Relaxed crystal structures

Y2HfGeN2 (P63/mmc), relaxed in r2SCAN:
{"group": "P6_3/mmc", "cell": {"a": 3.382, "c": 19.593}, "sites": [["Hf", "2a", 0, 0, 0], ["Y", "4f", "1/3", "2/3", 0.134], ["Ge", "2b", 0, 0, 0.25], ["N", "4f", "1/3", "2/3", 0.5629]]}

MnAl2GeN4 (Pmn21), relaxed in r2SCAN:
{"group": "Pmn2_1", "cell": {"a": 6.405, "b": 5.438, "c": 5.128}, "sites": [["Al", "4b", 0.2504, 0.3334, 0], ["Mn", "2a", 0, 0.832, -0.0036], ["Ge", "2a", 0, 0.1767, 0.5011], ["N", "4b", 0.2288, 0.3437, 0.3679], ["N", "2a", 0, 0.2002, 0.865], ["N", "2a", 0, 0.843, 0.4119]]}

Ge6B7As6N7 (P-6), relaxed in r2SCAN:
{"group": "P-6", "cell": {"a": 6.592, "c": 12.177}, "sites": [["B", "1a", 0, 0, 0], ["B", "3j", 0.1427, 0.4285, 0], ["B", "3j", 0.4286, 0.2857, 0], ["N", "1c", "1/3", "2/3", 0], ["N", "3j", 0.4763, 0.0953, 0], ["N", "3j", 0.7619, 0.9524, 0], ["Ge", "2g", 0, 0, 0.399], ["Ge", "2h", "1/3", "2/3", 0.399], ["Ge", "2i", "2/3", "1/3", 0.3989], ["As", "6l", 0.3331, -0.0001, 0.3077]]}

Ge4Si4B9As8N9 (P3m1), relaxed in r2SCAN:
{"group": "P3m1", "cell": {"a": 7.482, "c": 12.111}, "sites": [["N", "1a", 0, 0, -0.0001], ["N", "1b", "1/3", "2/3", 0], ["N", "1c", "2/3", "1/3", 0], ["N", "6e", 0.3333, 0, 0], ["B", "3d", 0.111, 0.889, -0.0001], ["B", "3d", 0.4445, 0.5555, -0.0001], ["B", "3d", 0.7778, 0.2222, -0.0001], ["As", "1a", 0, 0, 0.3109], ["As", "3d", 0.5, 0.5, 0.3106], ["Si", "1c", "2/3", "1/3", 0.3976], ["Si", "3d", 0.1668, 0.8332, 0.3977], ["Ge", "1c", "2/3", "1/3", 0.5961], ["Ge", "3d", 0.1668, 0.8332, 0.5961], ["As", "1a", 0, 0, 0.6896], ["As", "3d", 0.5, 0.5, 0.69]]}

Ge4Si4B9As8N9 (P3m1), relaxed in r2SCANh:
{"group": "P3m1", "cell": {"a": 7.468, "c": 12.104}, "sites": [["N", "1a", 0, 0, 0], ["N", "1b", "1/3", "2/3", 0], ["N", "1c", "2/3", "1/3", -0.0001], ["N", "6e", 0.3333, 0, 0], ["B", "3d", 0.111, 0.889, -0.0001], ["B", "3d", 0.4445, 0.5555, -0.0001], ["B", "3d", 0.7778, 0.2222, -0.0001], ["As", "1a", 0, 0, 0.3116], ["As", "3d", 0.5, 0.5, 0.3112], ["Si", "1c", "2/3", "1/3", 0.3978], ["Si", "3d", 0.1668, 0.8332, 0.3978], ["Ge", "1c", "2/3", "1/3", 0.5961], ["Ge", "3d", 0.1668, 0.8332, 0.596], ["As", "1a", 0, 0, 0.6889], ["As", "3d", 0.5, 0.5, 0.6892]]}

K2BaGe4B14N14 (P3), relaxed in r2SCAN:
{"group": "P3", "cell": {"a": 6.616, "c": 14.455}, "sites": [["B", "1a", 0, 0, 0.8803], ["B", "3d", 0.1431, 0.4283, 0.8796], ["B", "3d", 0.4279, 0.2855, 0.8801], ["N", "1b", "1/3", "2/3", 0.8789], ["N", "3d", 0.4763, 0.0953, 0.879], ["N", "3d", 0.7618, 0.9523, 0.882], ["N", "1a", 0, 0, 0.1185], ["N", "3d", 0.1429, 0.4286, 0.1179], ["N", "3d", 0.4287, 0.2857, 0.1193], ["B", "1b", "1/3", "2/3", 0.1178], ["B", "3d", 0.4757, 0.0946, 0.1178], ["B", "3d", 0.7622, 0.9522, 0.1186], ["Ge", "3d", 0.2528, 0.1264, 0.4773], ["Ge", "1a", 0, 0, 0.6264], ["Ba", "1b", "1/3", "2/3", 0.5275], ["K", "1c", "2/3", "1/3", 0.3297], ["K", "1c", "2/3", "1/3", 0.6485]]}

K2BaGe4B14N14 (P1), relaxed in r2SCAN:
{"group": "P1", "cell": {"a": 6.622, "b": 6.617, "c": 14.292, "alpha": 91.82, "beta": 90.26, "gamma": 120.03}, "sites": [["B", "1a", 0, 0, 0.879], ["B", "1a", 0.1429, 0.4279, 0.8784], ["B", "1a", 0.285, 0.8565, 0.878], ["B", "1a", 0.4276, 0.2853, 0.879], ["B", "1a", 0.5714, 0.7144, 0.8781], ["B", "1a", 0.7143, 0.1422, 0.8788], ["B", "1a", 0.8574, 0.5718, 0.8787], ["N", "1a", 0.3331, 0.6663, 0.8776], ["N", "1a", 0.4761, 0.095, 0.8774], ["N", "1a", 0.6188, 0.5234, 0.8777], ["N", "1a", 0.7617, 0.9522, 0.8801], ["N", "1a", 0.9045, 0.3807, 0.8779], ["N", "1a", 0.0476, 0.8094, 0.8799], ["N", "1a", 0.1906, 0.2383, 0.8816], ["N", "1a", 0.0136, 0.0232, 0.12], ["N", "1a", 0.1566, 0.4518, 0.1198], ["N", "1a", 0.2993, 0.8803, 0.1195], ["N", "1a", 0.4425, 0.3091, 0.1211], ["N", "1a", 0.585, 0.7376, 0.1197], ["N", "1a", 0.728, 0.1664, 0.121], ["N", "1a", 0.8707, 0.5946, 0.1212], ["B", "1a", 0.347, 0.69, 0.1196], ["B", "1a", 0.4894, 0.1178, 0.1195], ["B", "1a", 0.6326, 0.5475, 0.1195], ["B", "1a", 0.776, 0.9755, 0.1205], ["B", "1a", 0.919, 0.4043, 0.1196], ["B", "1a", 0.0616, 0.8335, 0.1204], ["B", "1a", 0.2036, 0.2611, 0.1205], ["Ge", "1a", 0.051, 0.0904, 0.6196], ["Ge", "1a", 0.2386, 0.0875, 0.46], ["Ge", "1a", 0.8569, 0.0874, 0.4601], ["Ge", "1a", 0.8712, 0.7335, 0.5089], ["Ba", "1a", 0.3202, 0.6312, 0.5205], ["K", "1a", 0.6914, 0.3769, 0.3331], ["K", "1a", 0.6535, 0.2947, 0.6484]]}

K2BaGe4B14N14 (P1), relaxed in r2SCAN:
{"group": "P1", "cell": {"a": 6.621, "b": 11.445, "c": 13.98, "alpha": 89.75, "beta": 89.89, "gamma": 90}, "sites": [["K", "1a", -0.0018, -0.0006, 0.0001], ["K", "1a", -0.0009, 0.9251, 0.6944], ["K", "1a", 0.4963, 0.3336, 0.9663], ["K", "1a", 0.4983, 0.5213, 0.6853], ["Ba", "1a", -0.0019, 0.3156, 0.7715], ["Ba", "1a", 0.4992, 0.7942, 0.8609], ["Ge", "1a", -0.0017, 0.7341, 0.9103], ["Ge", "1a", 0.1904, 0.5471, 0.893], ["Ge", "1a", 0.3078, 0.0934, 0.8452], ["Ge", "1a", 0.4989, 0.0117, 0.6999], ["Ge", "1a", 0.4985, 0.2265, 0.7279], ["Ge", "1a", 0.6881, 0.0935, 0.8454], ["Ge", "1a", 0.8072, 0.5464, 0.8949], ["Ge", "1a", 0.9958, 0.6291, 0.7451], ["B", "1a", 0.0052, 0.6753, 0.4524], ["B", "1a", 0.0055, 0.3431, 0.203], ["B", "1a", 0.0769, 0.8896, 0.4495], ["B", "1a", 0.077, 0.557, 0.2028], ["B", "1a", 0.1484, 0.104, 0.4498], ["B", "1a", 0.1484, 0.7704, 0.2044], ["B", "1a", 0.2197, 0.3177, 0.4529], ["B", "1a", 0.2203, 0.9852, 0.2073], ["B", "1a", 0.2904, 0.5325, 0.453], ["B", "1a", 0.2913, 0.1999, 0.204], ["B", "1a", 0.3624, 0.7471, 0.4518], ["B", "1a", 0.3624, 0.4145, 0.2026], ["B", "1a", 0.4342, 0.9612, 0.4492], ["B", "1a", 0.4344, 0.6281, 0.2033], ["B", "1a", 0.5052, 0.1751, 0.4494], ["B", "1a", 0.5054, 0.8422, 0.206], ["B", "1a", 0.5768, 0.3891, 0.4526], ["B", "1a", 0.5765, 0.0568, 0.2054], ["B", "1a", 0.6486, 0.6041, 0.4529], ["B", "1a", 0.6485, 0.2713, 0.2039], ["B", "1a", 0.7191, 0.8182, 0.4507], ["B", "1a", 0.7205, 0.4858, 0.2019], ["B", "1a", 0.7901, 0.0327, 0.4491], ["B", "1a", 0.7917, 0.6993, 0.2041], ["B", "1a", 0.8619, 0.2466, 0.4518], ["B", "1a", 0.8621, 0.9134, 0.2076], ["B", "1a", 0.9341, 0.4611, 0.4541], ["B", "1a", 0.9338, 0.1286, 0.2065], ["N", "1a", 0.0053, 0.3419, 0.4548], ["N", "1a", 0.0056, 0.6758, 0.2049], ["N", "1a", 0.0767, 0.5562, 0.452], ["N", "1a", 0.0768, 0.8903, 0.2057], ["N", "1a", 0.1481, 0.7706, 0.4511], ["N", "1a", 0.1481, 0.1044, 0.205], ["N", "1a", 0.2194, 0.9848, 0.4488], ["N", "1a", 0.2199, 0.3188, 0.2022], ["N", "1a", 0.2909, 0.1991, 0.449], ["N", "1a", 0.2913, 0.5331, 0.2035], ["N", "1a", 0.3625, 0.4134, 0.4541], ["N", "1a", 0.3627, 0.7473, 0.2044], ["N", "1a", 0.434, 0.6276, 0.4545], ["N", "1a", 0.434, 0.9616, 0.2064], ["N", "1a", 0.5053, 0.8419, 0.4493], ["N", "1a", 0.5054, 0.176, 0.2037], ["N", "1a", 0.5768, 0.0563, 0.4452], ["N", "1a", 0.5769, 0.3902, 0.2006], ["N", "1a", 0.6482, 0.2705, 0.4495], ["N", "1a", 0.6484, 0.6045, 0.2036], ["N", "1a", 0.7195, 0.4848, 0.4548], ["N", "1a", 0.7197, 0.8187, 0.2061], ["N", "1a", 0.791, 0.6991, 0.4515], ["N", "1a", 0.7913, 0.033, 0.2055], ["N", "1a", 0.8625, 0.9134, 0.4508], ["N", "1a", 0.8626, 0.2474, 0.2044], ["N", "1a", 0.9339, 0.1276, 0.4506], ["N", "1a", 0.9342, 0.4616, 0.2032]]}

Ge3B7As3N7 (P3), relaxed in r2SCAN:
{"group": "P3", "cell": {"a": 6.603, "c": 15.598}, "sites": [["B", "1a", 0, 0, 0.8906], ["B", "3d", 0.1429, 0.4286, 0.8915], ["B", "3d", 0.4286, 0.2857, 0.8908], ["N", "1b", "1/3", "2/3", 0.8925], ["N", "3d", 0.4762, 0.0952, 0.8908], ["N", "3d", 0.7619, 0.9524, 0.8908], ["N", "1a", 0, 0, 0.1107], ["N", "3d", 0.1428, 0.4285, 0.1124], ["N", "3d", 0.4285, 0.2857, 0.1123], ["B", "1b", "1/3", "2/3", 0.1126], ["B", "3d", 0.4762, 0.0953, 0.1124], ["B", "3d", 0.762, 0.9524, 0.1117], ["As", "1a", 0, 0, 0.3517], ["As", "1b", "1/3", "2/3", 0.3516], ["As", "1c", "2/3", "1/3", 0.3515], ["As", "1a", 0, 0, 0.6516], ["As", "1b", "1/3", "2/3", 0.6515], ["As", "1c", "2/3", "1/3", 0.6518], ["Ge", "3d", 0.6666, 0.0001, 0.4227], ["Ge", "3d", 0.6667, 0.0002, 0.5805]]}

Ge3B7As3N7 (P-3), relaxed in r2SCAN:
{"group": "P-3", "cell": {"a": 6.604, "c": 30.695}, "sites": [["B", "2d", "1/3", "2/3", 0.0561], ["B", "6g", 0.4762, 0.0952, 0.0561], ["B", "6g", 0.7619, 0.9524, 0.0561], ["N", "2d", "2/3", "1/3", 0.0561], ["N", "6g", 0.8095, 0.7619, 0.0561], ["N", "6g", 0.0952, 0.6191, 0.0561], ["N", "2d", "1/3", "2/3", 0.1687], ["N", "6g", 0.4762, 0.0953, 0.168], ["N", "6g", 0.7619, 0.9524, 0.1686], ["B", "2d", "2/3", "1/3", 0.1679], ["B", "6g", 0.8095, 0.7619, 0.1684], ["B", "6g", 0.0952, 0.619, 0.1684], ["As", "6g", 0.3332, -0.0001, 0.29], ["Ge", "6g", 0.6667, 0.0001, 0.3261], ["Ge", "6g", 0.6667, 0, 0.4064], ["As", "6g", 0.3333, 0, 0.4425]]}

Ge3B7As3N7 (P-3), relaxed in r2SCAN:
{"group": "P-3", "cell": {"a": 6.605, "c": 15.583}, "sites": [["B", "2d", "1/3", "2/3", 0.1111], ["B", "6g", 0.4761, 0.0952, 0.1109], ["B", "6g", 0.7619, 0.9524, 0.1102], ["N", "2d", "2/3", "1/3", 0.1114], ["N", "6g", 0.8096, 0.7619, 0.11], ["N", "6g", 0.0952, 0.6191, 0.1111], ["As", "6g", 0.3334, -0.0002, 0.3508], ["Ge", "2c", 0, 0, 0.4216], ["Ge", "2d", "1/3", "2/3", 0.4218], ["Ge", "2d", "2/3", "1/3", 0.4216]]}
